Relaxed structures: Im-3m Na(100) on P-3m1 Sc2C(0001)

5 cells of Na(100) on 9 of Sc2C(0001), with [01-1] along [1-100]; the film is strained by +1.1% and −2.7% in the plane and +1.8% along its normal. The learned potential PET-MAD placed the film on the substrate, for up to three pairs of terminations. DFT then relaxed up to 6 Å on each side of the interface, with the rest of the substrate held and the rest of the film rigid, and the same atoms of each slab alone.

The interface (C27Na30Sc54), relaxed in r2SCAN+rVV10:
111
Lattice="0 5.7543 0 -14.95 -2.8771 0 0 0 40.32" pbc="T T F"
Sc -13.274 -1.926 6.808
Sc -14.935 0.951 6.808
Sc -11.613 0.951 6.808
Sc -8.291 0.951 6.808
Sc -4.968 0.951 6.808
Sc -1.646 0.951 6.808
Sc -9.952 3.829 6.808
Sc -6.63 3.829 6.808
Sc -3.307 3.829 6.808
C -13.275 -0.007 7.973
C -9.953 -0.007 7.973
C -6.631 -0.007 7.973
C -3.309 -0.007 7.973
C -14.937 2.87 7.973
C -11.614 2.87 7.973
C -8.292 2.87 7.973
C -4.97 2.87 7.973
C -1.648 2.87 7.973
Sc -14.934 -0.965 9.242
Sc -11.612 -0.965 9.242
Sc -8.29 -0.966 9.242
Sc -13.273 1.912 9.242
Sc -9.951 1.912 9.242
Sc -6.629 1.912 9.242
Sc -3.306 1.912 9.242
Sc -4.968 4.789 9.242
Sc -1.645 4.789 9.242
Sc -13.289 -1.918 12.263
Sc -9.967 -1.918 12.263
Sc -11.628 0.959 12.263
Sc -8.306 0.959 12.263
Sc -4.983 0.959 12.263
Sc -1.661 0.959 12.263
Sc -6.644 3.836 12.263
Sc -3.322 3.836 12.263
Sc 0 3.836 12.263
C -13.289 0 13.498
C -9.967 0 13.498
C -6.644 0 13.498
C -3.322 0 13.498
C 0 0 13.498
C -11.628 2.877 13.498
C -8.306 2.877 13.498
C -4.983 2.877 13.498
C -1.661 2.877 13.498
Sc -11.628 -0.959 14.732
Sc -8.306 -0.959 14.732
Sc -4.983 -0.959 14.732
Sc -13.289 1.918 14.732
Sc -9.967 1.918 14.732
Sc -6.644 1.918 14.732
Sc -3.322 1.918 14.732
Sc 0 1.918 14.732
Sc -1.661 4.795 14.732
Sc -9.981 -1.906 17.848
Sc -8.313 0.967 17.847
Sc -1.673 0.967 17.846
Sc -0.005 3.847 17.848
Sc -13.296 -1.9 17.852
Sc -11.639 0.977 17.852
Sc -4.993 0.978 17.853
Sc -6.649 3.853 17.851
Sc -3.336 3.853 17.851
C -13.303 0.017 19.134
C -9.98 0.012 19.126
C -6.656 0.014 19.132
C -3.332 0.014 19.132
C -0.008 0.012 19.125
C -11.636 2.895 19.135
C -8.315 2.889 19.121
C -4.995 2.897 19.136
C -1.673 2.889 19.121
Sc -8.324 -0.963 20.283
Sc -11.641 -0.926 20.288
Sc -4.993 -0.921 20.292
Sc -13.296 1.949 20.288
Sc -9.962 1.922 20.286
Sc -6.661 1.936 20.285
Sc -3.326 1.938 20.285
Sc -0.025 1.919 20.285
Sc -1.661 4.792 20.284
Na -14.018 0.426 23.276
Na -7.982 0.525 23.277
Na -2.083 0.518 23.28
Na -5.016 3.156 23.275
Na -11.019 3.276 23.273
Na -14.011 -2.451 25.04
Na -11.005 0.406 25.031
Na -5.031 0.322 25.134
Na -8.015 3.363 25.064
Na -2.048 3.359 25.099
Na -13.987 0.423 27.219
Na -8.043 0.447 27.232
Na -2.018 0.448 27.24
Na -5.04 3.248 27.249
Na -11.016 3.291 27.213
Na -14.001 -2.458 29.442
Na -11.011 0.419 29.442
Na -5.031 0.419 29.442
Na -8.021 3.296 29.442
Na -2.041 3.296 29.442
Na -14.001 0.418 31.541
Na -8.021 0.418 31.541
Na -2.041 0.418 31.541
Na -11.011 3.295 31.541
Na -5.031 3.295 31.541
Na -13.996 -2.459 33.729
Na -11.006 0.418 33.729
Na -5.026 0.418 33.729
Na -8.016 3.295 33.729
Na -2.036 3.295 33.729

The strained slab of Im-3m Na(100) alone (Na30), relaxed in r2SCAN+rVV10:
30
Lattice="0 5.7543 0 -14.95 -2.8771 0 0 0 24" pbc="T T F"
Na -13.994 0.411 6.654
Na -8.014 0.411 6.654
Na -2.034 0.411 6.654
Na -11.004 3.288 6.654
Na -5.024 3.288 6.654
Na -13.998 -2.465 8.844
Na -11.008 0.413 8.844
Na -5.028 0.413 8.844
Na -8.018 3.29 8.844
Na -2.038 3.29 8.844
Na -14 0.413 10.944
Na -8.02 0.413 10.944
Na -2.04 0.413 10.944
Na -11.009 3.29 10.944
Na -5.029 3.29 10.944
Na -13.999 -2.463 13.059
Na -11.009 0.414 13.059
Na -5.029 0.414 13.059
Na -8.019 3.292 13.059
Na -2.039 3.292 13.059
Na -13.999 0.413 15.158
Na -8.019 0.413 15.158
Na -2.039 0.413 15.158
Na -11.009 3.291 15.158
Na -5.029 3.291 15.158
Na -13.994 -2.464 17.346
Na -11.004 0.413 17.346
Na -5.024 0.414 17.346
Na -8.014 3.291 17.346
Na -2.034 3.291 17.346
